Relaxed structures from a DFT study of CH2C(CH2)NH2 adsorbed on Ni-terminated δ-Ni2Si(100) (axes b < a < c)

They can include metastable forms and reference structures, such as a clean host or a free molecule. Learned potentials proposed many of the starting structures, and made any amorphous part.

A slab (C3H6NNi48Si24), relaxed in rev-vdW-DF2 with the first 32 atoms held:
82
Lattice="10.2355 0 0 -0.551 10.2207 0 0 0 22.5" pbc="T T F"
Ni 0.311 1.679 6
Ni 7.85 4.234 6
Ni 5.154 6.789 6
Ni 2.457 9.344 6
Ni 4.737 0.949 6.646
Ni 2.041 3.504 6.646
Ni 9.58 6.059 6.646
Ni 6.883 8.614 6.646
Si 9.008 0.055 6.872
Si 6.311 2.61 6.872
Si 3.615 5.165 6.872
Si 0.918 7.72 6.872
Si 2.542 1.332 7.232
Si -0.155 3.887 7.232
Si 7.384 6.443 7.232
Si 4.687 8.998 7.232
Ni 8.507 2.226 7.459
Ni 5.81 4.782 7.459
Ni 3.114 7.337 7.459
Ni 0.417 9.892 7.459
Ni 6.777 0.401 8.104
Ni 4.081 2.956 8.104
Ni 1.384 5.511 8.104
Ni 8.923 8.067 8.104
Ni 0.762 2.154 8.508
Ni 8.3 4.709 8.508
Ni 5.604 7.264 8.508
Ni 2.907 9.819 8.508
Ni 9.268 0.329 9.154
Ni 6.571 2.884 9.154
Ni 3.874 5.439 9.154
Ni 1.178 7.994 9.154
Si 4.992 1.218 9.264
Si 2.294 3.785 9.345
Si 9.839 6.333 9.348
Si 7.15 8.882 9.345
Si 8.728 2.457 9.791
Si 6.028 5.015 9.791
Si 3.337 7.569 9.796
Si 0.637 10.127 9.796
Ni 2.768 1.581 9.896
Ni 0.073 4.134 9.927
Ni 7.618 6.683 9.927
Ni 4.924 9.237 9.896
Ni 1.795 5.951 10.539
Ni 9.34 8.501 10.539
Ni 7.197 0.807 10.573
Ni 4.463 3.397 10.573
Ni 0.353 1.732 11.036
Ni 7.888 4.274 11.042
Ni 5.204 6.834 11.036
Ni 2.478 9.366 11.076
Ni 4.715 0.925 11.451
Ni 2.031 3.474 11.575
Ni 9.562 6.04 11.578
Ni 6.854 8.603 11.575
Si 6.254 2.549 12.102
Si 2.532 1.306 12.206
Ni 8.489 2.196 12.218
Ni 5.781 4.763 12.218
Ni 3.102 7.274 12.231
Si 4.661 8.986 12.206
Ni 0.355 9.877 12.231
Si -0.167 3.871 12.257
Si 3.543 5.041 12.342
Si 7.369 6.43 12.257
Si 0.863 7.663 12.291
Si 8.338 10.197 12.342
Ni 1.345 5.474 12.9
Ni 8.888 8.025 12.9
Ni 6.655 0.407 12.986
Ni 4.093 2.834 12.986
C 6.199 0.644 14.936
C 4.353 2.392 14.936
C 4.805 1.021 15.024
H 3.598 9.298 15.05
H 2.9 0.259 15.05
N 3.886 0.05 15.197
H 6.881 1.434 15.272
H 5.104 3.116 15.272
H 3.373 2.568 15.399
H 5.877 9.896 15.399

A slab (C3H6NNi48Si24), relaxed in rev-vdW-DF2 with the first 32 atoms held:
82
Lattice="10.2355 0 0 -0.551 10.2207 0 0 0 22.5" pbc="T T F"
Ni 0.311 1.679 6
Ni 7.85 4.234 6
Ni 5.154 6.789 6
Ni 2.457 9.344 6
Ni 4.737 0.949 6.646
Ni 2.041 3.504 6.646
Ni 9.58 6.059 6.646
Ni 6.883 8.614 6.646
Si 9.008 0.055 6.872
Si 6.311 2.61 6.872
Si 3.615 5.165 6.872
Si 0.918 7.72 6.872
Si 2.542 1.332 7.232
Si -0.155 3.887 7.232
Si 7.384 6.443 7.232
Si 4.687 8.998 7.232
Ni 8.507 2.226 7.459
Ni 5.81 4.782 7.459
Ni 3.114 7.337 7.459
Ni 0.417 9.892 7.459
Ni 6.777 0.401 8.104
Ni 4.081 2.956 8.104
Ni 1.384 5.511 8.104
Ni 8.923 8.067 8.104
Ni 0.762 2.154 8.508
Ni 8.3 4.709 8.508
Ni 5.604 7.264 8.508
Ni 2.907 9.819 8.508
Ni 9.268 0.329 9.154
Ni 6.571 2.884 9.154
Ni 3.874 5.439 9.154
Ni 1.178 7.994 9.154
Si 9.833 6.315 9.245
Si 7.13 8.899 9.334
Si 4.991 1.23 9.363
Si 2.31 3.762 9.37
Si 0.658 10.149 9.725
Si 8.744 2.462 9.806
Si 6.035 5.024 9.79
Si 3.357 7.579 9.773
Ni 0.08 4.116 9.924
Ni 7.627 6.71 9.88
Ni 4.918 9.256 9.94
Ni 2.774 1.583 9.965
Ni 7.182 0.862 10.532
Ni 4.501 3.401 10.542
Ni 1.851 5.872 10.551
Ni 9.332 8.6 10.617
Ni 5.239 6.86 11.028
Ni 2.445 9.407 11.04
Ni 0.358 1.568 11.116
Ni 7.866 4.281 11.066
Ni 9.548 6.051 11.441
Ni 4.715 0.925 11.598
Ni 1.962 3.482 11.624
Ni 6.906 8.608 11.574
Si 0.923 7.686 11.782
Si 8.978 0.001 12.208
Ni 8.48 2.216 12.224
Ni 5.74 4.779 12.233
Si 7.371 6.422 12.195
Ni 3.139 7.314 12.166
Si 2.502 1.292 12.292
Si 6.235 2.56 12.294
Si -0.195 3.913 12.256
Si 3.481 5.075 12.335
Si 4.699 8.993 12.279
Ni 0.418 9.751 12.6
Ni 6.77 0.378 12.888
Ni 4.024 2.911 12.9
Ni 1.267 5.641 12.94
Ni 8.929 7.921 12.999
C 0.476 8.995 14.527
N 0.766 6.527 14.741
C -0.126 7.681 14.723
H 1.561 9.029 14.695
C 8.733 7.475 14.955
H -0.063 9.797 15.047
H 8.383 6.477 15.228
H 1.663 6.79 15.161
H 0.354 5.78 15.307
H 8.128 8.306 15.324

A slab (C3H6NNi48Si24), relaxed in rev-vdW-DF2 with the first 32 atoms held:
82
Lattice="10.2355 0 0 -0.551 10.2207 0 0 0 22.5" pbc="T T F"
Ni 0.311 1.679 6
Ni 7.85 4.234 6
Ni 5.154 6.789 6
Ni 2.457 9.344 6
Ni 4.737 0.949 6.646
Ni 2.041 3.504 6.646
Ni 9.58 6.059 6.646
Ni 6.883 8.614 6.646
Si 9.008 0.055 6.872
Si 6.311 2.61 6.872
Si 3.615 5.165 6.872
Si 0.918 7.72 6.872
Si 2.542 1.332 7.232
Si -0.155 3.887 7.232
Si 7.384 6.443 7.232
Si 4.687 8.998 7.232
Ni 8.507 2.226 7.459
Ni 5.81 4.782 7.459
Ni 3.114 7.337 7.459
Ni 0.417 9.892 7.459
Ni 6.777 0.401 8.104
Ni 4.081 2.956 8.104
Ni 1.384 5.511 8.104
Ni 8.923 8.067 8.104
Ni 0.762 2.154 8.508
Ni 8.3 4.709 8.508
Ni 5.604 7.264 8.508
Ni 2.907 9.819 8.508
Ni 9.268 0.329 9.154
Ni 6.571 2.884 9.154
Ni 3.874 5.439 9.154
Ni 1.178 7.994 9.154
Si 2.283 3.771 9.244
Si 5.009 1.21 9.334
Si 9.823 6.342 9.37
Si 7.151 8.882 9.363
Si 6.054 5.036 9.725
Si 8.729 2.476 9.806
Si 3.342 7.592 9.774
Si 0.647 10.129 9.79
Ni 2.795 1.589 9.879
Ni 0.06 4.134 9.923
Ni 4.933 9.241 9.94
Ni 7.622 6.688 9.965
Ni 7.215 0.829 10.532
Ni 9.344 8.51 10.542
Ni 4.59 3.393 10.617
Ni 1.718 5.997 10.551
Ni 5.217 6.779 11.042
Ni 2.522 9.433 11.028
Ni 0.356 1.697 11.066
Ni 7.736 4.274 11.117
Ni 2.034 3.472 11.439
Ni 4.729 0.971 11.574
Ni 9.561 5.979 11.624
Ni 6.86 8.589 11.598
Si 3.58 5.168 11.783
Si 2.521 1.317 12.193
Ni 8.498 2.199 12.225
Si 6.259 2.576 12.206
Ni 3.09 7.361 12.166
Ni 0.418 9.821 12.233
Si -0.128 3.849 12.255
Si 7.345 6.399 12.292
Si 0.835 7.581 12.335
Si 4.682 9.008 12.279
Si 8.411 10.195 12.294
Ni 5.668 4.772 12.602
Ni 6.753 0.393 12.888
Ni 1.519 5.4 12.94
Ni 8.88 8.007 12.9
Ni 3.932 2.954 12.998
C 4.91 4.763 14.533
C 3.622 4.108 14.724
N 2.431 4.951 14.74
H 4.9 5.848 14.707
C 3.473 2.722 14.948
H 5.734 4.254 15.048
H 2.488 2.329 15.212
H 2.659 5.861 15.152
H 4.325 2.151 15.323
H 1.705 4.513 15.314

A slab (C3H6NNi48Si24), relaxed in rev-vdW-DF2 with the first 32 atoms held:
82
Lattice="10.2355 0 0 -0.551 10.2207 0 0 0 22.5" pbc="T T F"
Ni 0.311 1.679 6
Ni 7.85 4.234 6
Ni 5.154 6.789 6
Ni 2.457 9.344 6
Ni 4.737 0.949 6.646
Ni 2.041 3.504 6.646
Ni 9.58 6.059 6.646
Ni 6.883 8.614 6.646
Si 9.008 0.055 6.872
Si 6.311 2.61 6.872
Si 3.615 5.165 6.872
Si 0.918 7.72 6.872
Si 2.542 1.332 7.232
Si -0.155 3.887 7.232
Si 7.384 6.443 7.232
Si 4.687 8.998 7.232
Ni 8.507 2.226 7.459
Ni 5.81 4.782 7.459
Ni 3.114 7.337 7.459
Ni 0.417 9.892 7.459
Ni 6.777 0.401 8.104
Ni 4.081 2.956 8.104
Ni 1.384 5.511 8.104
Ni 8.923 8.067 8.104
Ni 0.762 2.154 8.508
Ni 8.3 4.709 8.508
Ni 5.604 7.264 8.508
Ni 2.907 9.819 8.508
Ni 9.268 0.329 9.154
Ni 6.571 2.884 9.154
Ni 3.874 5.439 9.154
Ni 1.178 7.994 9.154
Si 2.294 3.76 9.223
Si 4.994 1.216 9.387
Si 9.831 6.345 9.366
Si 7.145 8.886 9.354
Si 8.741 2.459 9.789
Si 6.045 5.026 9.774
Si 3.327 7.595 9.792
Si 0.647 10.117 9.783
Ni 2.775 1.576 9.938
Ni 0.085 4.144 9.88
Ni 7.613 6.684 9.941
Ni 4.93 9.248 9.93
Ni 7.18 0.849 10.536
Ni 9.317 8.485 10.524
Ni 4.537 3.372 10.571
Ni 1.761 5.97 10.58
Ni 7.918 4.275 11.024
Ni 5.192 6.865 11.031
Ni 2.538 9.435 11.044
Ni 0.374 1.698 11.057
Ni 2.076 3.497 11.419
Ni 9.594 6.011 11.617
Ni 6.876 8.612 11.588
Ni 4.646 0.993 11.662
Si 3.613 5.199 11.943
Ni 8.492 2.198 12.217
Si 6.263 2.548 12.222
Si -0.134 3.829 12.17
Ni 5.857 4.8 12.189
Ni 3.081 7.364 12.23
Ni 0.414 9.778 12.153
Si 7.404 6.458 12.274
Si 4.675 9.034 12.268
Si 8.426 10.215 12.289
Si 2.426 1.376 12.367
Si 0.853 7.554 12.43
Ni 6.761 0.385 12.894
Ni 8.904 8.039 12.916
Ni 4.076 3.168 12.954
Ni 1.465 5.321 12.974
C 2.181 1.868 14.309
H 1.089 1.902 14.455
C 2.854 3.171 14.614
N 2.006 4.36 14.718
H 2.615 1.05 14.905
C 4.204 3.258 14.976
H 4.746 2.349 15.246
H 1.136 4.119 15.206
H 2.489 5.072 15.275
H 4.611 4.195 15.361

A slab (C3H6NNi48Si24), relaxed in rev-vdW-DF2 with the first 32 atoms held:
82
Lattice="10.2355 0 0 -0.551 10.2207 0 0 0 22.5" pbc="T T F"
Ni 0.311 1.679 6
Ni 7.85 4.234 6
Ni 5.154 6.789 6
Ni 2.457 9.344 6
Ni 4.737 0.949 6.646
Ni 2.041 3.504 6.646
Ni 9.58 6.059 6.646
Ni 6.883 8.614 6.646
Si 9.008 0.055 6.872
Si 6.311 2.61 6.872
Si 3.615 5.165 6.872
Si 0.918 7.72 6.872
Si 2.542 1.332 7.232
Si -0.155 3.887 7.232
Si 7.384 6.443 7.232
Si 4.687 8.998 7.232
Ni 8.507 2.226 7.459
Ni 5.81 4.782 7.459
Ni 3.114 7.337 7.459
Ni 0.417 9.892 7.459
Ni 6.777 0.401 8.104
Ni 4.081 2.956 8.104
Ni 1.384 5.511 8.104
Ni 8.923 8.067 8.104
Ni 0.762 2.154 8.508
Ni 8.3 4.709 8.508
Ni 5.604 7.264 8.508
Ni 2.907 9.819 8.508
Ni 9.268 0.329 9.154
Ni 6.571 2.884 9.154
Ni 3.874 5.439 9.154
Ni 1.178 7.994 9.154
Si 2.311 3.768 9.322
Si 9.823 6.332 9.284
Si 5.003 1.219 9.364
Si 7.129 8.891 9.372
Si 3.359 7.596 9.72
Si 8.737 2.473 9.786
Si 6.029 5.033 9.807
Si 0.647 10.142 9.771
Ni 2.785 1.574 9.933
Ni 0.104 4.155 9.892
Ni 7.6 6.683 9.945
Ni 4.925 9.243 9.964
Ni 7.194 0.843 10.534
Ni 4.519 3.387 10.534
Ni 9.276 8.536 10.541
Ni 1.916 5.97 10.637
Ni 0.36 1.757 11.018
Ni 2.509 9.334 11.033
Ni 7.895 4.261 11.059
Ni 5.033 6.832 11.115
Ni 2.04 3.497 11.546
Ni 9.574 6.024 11.497
Ni 4.708 0.924 11.598
Ni 6.866 8.528 11.623
Si 0.882 7.702 11.851
Ni 8.485 2.16 12.223
Si -0.18 3.833 12.195
Ni 5.8 4.764 12.223
Si 3.553 5.134 12.24
Ni 0.387 9.915 12.152
Si 2.535 1.335 12.275
Si 6.249 2.538 12.298
Si 7.424 6.414 12.296
Si 4.656 8.961 12.292
Si 8.365 10.154 12.274
Ni 2.999 7.366 12.626
Ni 6.734 0.348 12.891
Ni 4.045 2.95 12.894
Ni 1.28 5.41 12.947
Ni 9.064 8.009 12.972
C 2.355 7.798 14.56
H 2.428 8.883 14.683
C 1.043 7.268 14.802
C -0.175 7.993 14.82
N 0.966 5.845 14.883
H -0.062 9.06 15.031
H 3.171 7.248 15.052
H 0.067 5.505 15.233
H 1.74 5.423 15.404
H 9.234 7.514 15.363
